Relaxed structures from a DFT study of NH2NH adsorbed on Mo(110) precovered with 7.1 F per nm²

They can include metastable forms and reference structures, such as a clean host or a free molecule. Learned potentials proposed many of the starting structures, and made any amorphous part.

A slab (F8H3Mo64N2), relaxed in rev-vdW-DF2 with the first 32 atoms held:
77
Lattice="10.9074 0 0 -3.6358 10.2836 0 0 0 22.5" pbc="T T F"
Mo 0 0 6
Mo 2.727 0 6
Mo 5.454 0 6
Mo 8.181 0 6
Mo -0.909 2.571 6
Mo 1.818 2.571 6
Mo 4.545 2.571 6
Mo 7.272 2.571 6
Mo -1.818 5.142 6
Mo 0.909 5.142 6
Mo 3.636 5.142 6
Mo 6.363 5.142 6
Mo -2.727 7.713 6
Mo 0 7.713 6
Mo 2.727 7.713 6
Mo 5.454 7.713 6
Mo 0.909 1.285 8.226
Mo 3.636 1.285 8.226
Mo 6.363 1.285 8.226
Mo 9.089 1.285 8.226
Mo 0 3.856 8.226
Mo 2.727 3.856 8.226
Mo 5.454 3.856 8.226
Mo 8.181 3.856 8.226
Mo -0.909 6.427 8.226
Mo 1.818 6.427 8.226
Mo 4.545 6.427 8.226
Mo 7.272 6.427 8.226
Mo -1.818 8.998 8.226
Mo 0.909 8.998 8.226
Mo 3.636 8.998 8.226
Mo 6.363 8.998 8.226
Mo 0.001 0.009 10.419
Mo -0.883 2.571 10.434
Mo 2.725 0.005 10.499
Mo 5.443 0.012 10.481
Mo 8.19 0.01 10.48
Mo 1.843 2.542 10.483
Mo 4.584 2.553 10.468
Mo 7.296 2.56 10.491
Mo -1.809 5.149 10.451
Mo 0.915 5.136 10.464
Mo 3.639 5.125 10.465
Mo 6.367 5.136 10.453
Mo -2.723 7.711 10.472
Mo -0.006 7.715 10.469
Mo 2.746 7.696 10.458
Mo 5.457 7.695 10.464
Mo 9.166 1.188 12.626
Mo 0.875 1.293 12.638
Mo 8.26 3.781 12.577
Mo -0.096 3.914 12.603
Mo 5.44 3.916 12.588
Mo 1.75 6.409 12.588
Mo 7.249 6.453 12.614
Mo 0.987 8.834 12.608
Mo 3.534 8.964 12.591
Mo -1.916 9.089 12.629
Mo 3.728 1.339 12.721
Mo 2.884 3.757 12.653
Mo -0.85 6.279 12.725
Mo 4.727 6.441 12.722
Mo 6.453 8.944 12.657
Mo 6.384 1.167 12.794
F 2.208 0.551 14.137
F 1.182 3.082 14.077
F 6.765 3.225 14.087
F 2.865 5.481 14.11
F -0.583 8.279 14.074
F 7.957 0.905 14.339
F 8.536 6.229 14.271
N 4.393 7.94 14.286
F 4.978 1.046 14.38
N 5.58 8.661 14.722
H 3.79 7.702 15.087
H 5.304 9.529 15.205
H 6.166 8.08 15.335

A slab (F8H3Mo64N2), relaxed in rev-vdW-DF2 with the first 32 atoms held:
77
Lattice="10.9074 0 0 -3.6358 10.2836 0 0 0 22.5" pbc="T T F"
Mo 0 0 6
Mo 2.727 0 6
Mo 5.454 0 6
Mo 8.181 0 6
Mo -0.909 2.571 6
Mo 1.818 2.571 6
Mo 4.545 2.571 6
Mo 7.272 2.571 6
Mo -1.818 5.142 6
Mo 0.909 5.142 6
Mo 3.636 5.142 6
Mo 6.363 5.142 6
Mo -2.727 7.713 6
Mo 0 7.713 6
Mo 2.727 7.713 6
Mo 5.454 7.713 6
Mo 0.909 1.285 8.226
Mo 3.636 1.285 8.226
Mo 6.363 1.285 8.226
Mo 9.089 1.285 8.226
Mo 0 3.856 8.226
Mo 2.727 3.856 8.226
Mo 5.454 3.856 8.226
Mo 8.181 3.856 8.226
Mo -0.909 6.427 8.226
Mo 1.818 6.427 8.226
Mo 4.545 6.427 8.226
Mo 7.272 6.427 8.226
Mo -1.818 8.998 8.226
Mo 0.909 8.998 8.226
Mo 3.636 8.998 8.226
Mo 6.363 8.998 8.226
Mo 0.012 0.011 10.399
Mo 4.567 2.577 10.441
Mo 6.365 5.126 10.434
Mo -1.817 5.152 10.443
Mo 2.733 0.014 10.485
Mo -0.889 2.553 10.483
Mo 1.83 2.564 10.498
Mo 7.3 2.552 10.501
Mo 0.92 5.132 10.452
Mo 3.631 5.136 10.463
Mo -0.002 7.717 10.46
Mo 2.734 7.701 10.467
Mo 5.449 7.708 10.479
Mo 8.177 7.718 10.472
Mo 1.822 10.269 10.462
Mo 4.565 10.263 10.51
Mo 9.29 1.143 12.647
Mo 3.765 1.285 12.609
Mo 8.144 3.818 12.603
Mo -0.135 3.941 12.618
Mo 5.371 3.924 12.604
Mo 1.721 6.446 12.612
Mo 4.734 6.445 12.644
Mo 7.289 6.406 12.609
Mo -1.908 9.065 12.576
Mo 0.966 1.244 12.695
Mo 6.294 1.266 12.657
Mo 2.888 3.885 12.697
Mo -0.838 6.271 12.687
Mo 0.974 8.84 12.683
Mo 3.491 8.973 12.718
Mo 6.455 8.967 12.673
F 1.157 3.062 14.021
F 7.647 0.466 14.13
F 9.324 2.848 14.108
F 6.614 3.055 14.088
F 2.464 0.945 14.233
F 2.503 5.38 14.237
F -0.556 8.659 14.161
F 8.636 6.375 14.272
N 4.392 7.818 14.303
N 5.603 8.508 14.738
H 3.818 7.537 15.111
H 6.204 7.879 15.289
H 5.357 9.33 15.308

A slab (F8H3Mo64N2), relaxed in rev-vdW-DF2 with the first 32 atoms held:
77
Lattice="10.9074 0 0 -3.6358 10.2836 0 0 0 22.5" pbc="T T F"
Mo 0 0 6
Mo 2.727 0 6
Mo 5.454 0 6
Mo 8.181 0 6
Mo -0.909 2.571 6
Mo 1.818 2.571 6
Mo 4.545 2.571 6
Mo 7.272 2.571 6
Mo -1.818 5.142 6
Mo 0.909 5.142 6
Mo 3.636 5.142 6
Mo 6.363 5.142 6
Mo -2.727 7.713 6
Mo 0 7.713 6
Mo 2.727 7.713 6
Mo 5.454 7.713 6
Mo 0.909 1.285 8.226
Mo 3.636 1.285 8.226
Mo 6.363 1.285 8.226
Mo 9.089 1.285 8.226
Mo 0 3.856 8.226
Mo 2.727 3.856 8.226
Mo 5.454 3.856 8.226
Mo 8.181 3.856 8.226
Mo -0.909 6.427 8.226
Mo 1.818 6.427 8.226
Mo 4.545 6.427 8.226
Mo 7.272 6.427 8.226
Mo -1.818 8.998 8.226
Mo 0.909 8.998 8.226
Mo 3.636 8.998 8.226
Mo 6.363 8.998 8.226
Mo 10.899 0.012 10.426
Mo 4.569 2.583 10.449
Mo 3.641 5.124 10.449
Mo 2.727 0.025 10.498
Mo 5.434 0.024 10.501
Mo 8.188 0.003 10.451
Mo -0.877 2.55 10.477
Mo 1.838 2.549 10.504
Mo 7.275 2.562 10.471
Mo 0.917 5.137 10.457
Mo 9.078 5.141 10.457
Mo 6.362 5.153 10.474
Mo -2.716 7.711 10.458
Mo -0.006 7.713 10.455
Mo 2.744 7.7 10.454
Mo 5.443 7.699 10.451
Mo 9.039 1.337 12.646
Mo 8.232 3.699 12.647
Mo 2.89 3.812 12.647
Mo 5.456 3.939 12.6
Mo -0.092 3.968 12.604
Mo 1.725 6.502 12.59
Mo 7.247 6.513 12.621
Mo 6.429 8.914 12.593
Mo 3.553 9.012 12.626
Mo -1.899 9.085 12.579
Mo 6.428 1.143 12.668
Mo -0.861 6.266 12.683
Mo 4.665 6.468 12.73
Mo 0.95 8.835 12.652
Mo 0.952 1.141 12.791
Mo 3.629 1.452 12.779
F 1.242 3.38 14.077
F 2.915 5.61 14.087
F 6.849 3.901 14.233
F 8.615 6.42 14.246
F -0.53 8.811 14.167
F 10.325 1.143 14.308
F 5.117 1.286 14.293
N 4.436 7.984 14.303
F 2.358 1.08 14.393
N 5.662 8.651 14.711
H 3.853 7.742 15.118
H 5.46 9.527 15.215
H 6.243 8.041 15.301

A slab (F8Mo64), relaxed in rev-vdW-DF2 with the first 32 atoms held:
72
Lattice="10.9074 0 0 -3.6358 10.2836 0 0 0 22.5" pbc="T T F"
Mo 0 0 6
Mo 2.727 0 6
Mo 5.454 0 6
Mo 8.181 0 6
Mo -0.909 2.571 6
Mo 1.818 2.571 6
Mo 4.545 2.571 6
Mo 7.272 2.571 6
Mo -1.818 5.142 6
Mo 0.909 5.142 6
Mo 3.636 5.142 6
Mo 6.363 5.142 6
Mo -2.727 7.713 6
Mo 0 7.713 6
Mo 2.727 7.713 6
Mo 5.454 7.713 6
Mo 0.909 1.285 8.226
Mo 3.636 1.285 8.226
Mo 6.363 1.285 8.226
Mo 9.089 1.285 8.226
Mo 0 3.856 8.226
Mo 2.727 3.856 8.226
Mo 5.454 3.856 8.226
Mo 8.181 3.856 8.226
Mo -0.909 6.427 8.226
Mo 1.818 6.427 8.226
Mo 4.545 6.427 8.226
Mo 7.272 6.427 8.226
Mo -1.818 8.998 8.226
Mo 0.909 8.998 8.226
Mo 3.636 8.998 8.226
Mo 6.363 8.998 8.226
Mo 4.566 2.581 10.448
Mo 2.737 7.708 10.446
Mo 5.46 7.699 10.438
Mo 4.548 10.279 10.446
Mo 7.26 10.281 10.439
Mo 2.732 0.017 10.495
Mo 5.434 0.019 10.496
Mo -0.877 2.546 10.466
Mo 1.842 2.548 10.501
Mo 7.276 2.575 10.461
Mo 0.926 5.136 10.457
Mo 3.648 5.132 10.455
Mo 9.077 5.146 10.475
Mo 6.379 5.153 10.49
Mo -2.726 7.711 10.483
Mo -0.005 7.709 10.467
Mo 3.618 8.974 12.542
Mo 8.996 1.321 12.608
Mo -0.086 3.931 12.596
Mo 5.474 3.906 12.601
Mo 4.61 6.401 12.637
Mo 1.731 6.494 12.61
Mo 6.43 8.976 12.636
Mo -1.847 9.057 12.555
Mo 0.98 1.168 12.732
Mo 6.406 1.15 12.65
Mo 8.246 3.677 12.663
Mo 2.91 3.83 12.659
Mo -0.851 6.25 12.69
Mo 7.168 6.604 12.688
Mo 0.958 8.833 12.655
Mo 3.652 1.419 12.756
F 1.216 3.224 14.05
F 10.174 0.473 14.143
F 2.919 5.605 14.104
F 6.857 3.929 14.225
F 8.592 6.328 14.218
F -0.527 8.679 14.162
F 2.352 0.967 14.336
F 5.105 1.209 14.289
